Relaxed structures from a DFT study of F on O's site next to F on O's site in SiO2 (P3221)

They can include metastable forms, forms that only their symmetry keeps from distorting, and reference structures, such as a clean host or a free molecule. Many lattices were held, and may come from another functional. Learned potentials proposed many of the starting structures, and made any amorphous part.

A supercell with the defect (2 F, 94 O and 48 Si atoms, charge -1, net moment 1 μB), relaxed in HSE06:
144
Lattice="-12.2981 4.2602 0 -2.4596 -12.7805 0 7.3788 4.2602 10.8321" pbc="T T T"
Si -3.587 -6.295 0.021
Si -6.061 -2.017 0.001
Si -1.183 -1.989 0.031
Si -8.535 2.245 0.024
Si -13.58 -6.278 0.089
O -4.595 -10.091 0.425
O -7.163 -6.011 0.63
O -9.47 -1.692 0.587
O -7.062 2.458 0.63
O -12.077 -6.072 0.659
O -2.148 -6.143 0.707
O -4.628 -1.723 0.678
O -12.02 2.486 0.674
O -9.603 -6.799 1.115
O -4.702 -6.664 1.116
O -7.067 -2.517 1.161
O -2.191 -2.509 1.185
O -11.917 -2.319 1.183
O -9.54 1.799 1.205
O -4.573 1.763 1.155
O -2.33 -10.759 1.278
Si -3.587 -9.715 1.747
Si -11.039 -6.532 1.793
Si -6.146 -6.502 1.779
Si -3.658 -2.324 1.822
Si -8.525 -2.231 1.782
Si -10.999 2.048 1.841
Si -6.032 1.988 1.784
Si -1.074 -6.458 1.868
O -6.624 -7.902 2.411
O -4.21 -3.739 2.36
O -9.095 -3.594 2.415
O -6.546 0.606 2.442
O -11.511 -7.901 2.49
O 0.834 -3.579 2.539
F -1.706 0.139 2.547
O -1.31 -7.79 2.693
F -2.232 2.507 2.832
O -10.921 -5.395 2.929
O -1.126 -5.223 2.909
O -8.447 -1.118 2.947
O -6.017 3.113 2.944
O -6.112 -5.411 2.97
O 1.337 -1.077 2.981
O -3.649 -1.334 3.103
Si -2.507 -8.584 3.498
Si -7.517 -8.547 3.588
Si -9.999 -4.255 3.578
Si -5.11 -4.308 3.579
Si -7.494 0.005 3.601
Si -10.009 4.295 3.646
Si -0.144 -4.206 3.654
Si -2.715 -0.179 3.725
O -3.53 -7.434 4.143
O -5.994 -3.137 4.242
O -8.431 -7.41 4.276
O -10.934 -3.145 4.265
O -3.656 0.985 4.299
O -8.412 1.156 4.252
O 1.382 1.178 4.302
O -1.06 -3.089 4.359
O -9.034 -4.889 4.706
O -4.155 -4.94 4.711
O -4.121 3.576 4.722
O 0.767 -4.908 4.783
O -6.582 -0.64 4.765
O -9.08 3.636 4.791
O -1.688 -9.086 4.872
O -1.795 -0.664 4.954
Si -3.62 -6.345 5.314
Si 1.284 -6.29 5.423
Si -8.512 -6.248 5.391
Si -6.067 -2.024 5.406
Si -3.624 2.194 5.377
Si -8.531 2.264 5.419
Si 1.304 2.309 5.453
Si -1.185 -2.023 5.556
O -2.178 -6.07 5.985
O -7.062 -5.96 6.032
O -9.549 -1.802 6.047
O -2.155 2.404 6.002
O -4.615 -1.787 6.059
O -7.094 2.546 6.087
O 2.776 2.517 6.084
O 0.264 -1.717 6.181
O -4.629 -6.797 6.507
O 2.743 -2.536 6.545
O 0.281 -6.766 6.592
O -7.081 -2.52 6.56
O -4.626 1.79 6.581
O 0.325 1.76 6.625
O -7.053 6.063 6.568
O -2.189 -2.575 6.696
Si -6.062 -6.503 7.179
Si -1.198 -6.512 7.181
Si -8.535 -2.27 7.211
Si -6.076 2.032 7.232
Si -1.156 2 7.2
Si 3.792 2.023 7.228
Si 1.328 -2.269 7.265
Si -3.658 -2.235 7.279
O -4.186 4.912 7.803
O -1.7 -7.864 7.894
O -9.031 -3.64 7.894
O 0.788 -3.649 7.887
O -6.607 0.65 7.85
O -1.653 0.642 7.91
O 3.298 0.628 7.866
O -4.253 -3.538 7.993
O 3.824 -5.369 8.32
O -1.182 -5.33 8.281
O -1.139 3.164 8.322
O -5.982 -5.424 8.376
O 1.48 -1.175 8.436
O -3.593 -1.044 8.36
O -5.994 3.135 8.41
O 3.852 3.129 8.399
Si -0.237 -4.239 8.99
Si -7.524 -0.008 9.007
Si 2.412 -0.016 9.05
Si -2.644 0.06 9.039
Si -5.069 4.31 9.01
Si -0.182 4.256 9.019
Si 2.307 -8.494 9.053
Si -5.143 -4.266 9.118
O 1.35 -7.35 9.647
O -1.153 -3.055 9.593
O 3.841 -3.141 9.678
O 1.452 1.095 9.712
O -3.559 1.225 9.668
O -6.014 5.426 9.684
O -1.12 5.365 9.715
O -6.154 -3.262 9.868
O -6.539 -0.676 10.082
O 0.761 3.584 10.144
O -4.071 3.743 10.145
O -4.132 -4.899 10.205
O 0.596 -4.892 10.187
O -1.761 -0.589 10.22
O 3.396 -0.619 10.173
O 5.673 3.649 10.225
Si 1.315 -6.205 10.802
Si -1.229 -1.992 10.804
Si -3.57 2.367 10.811
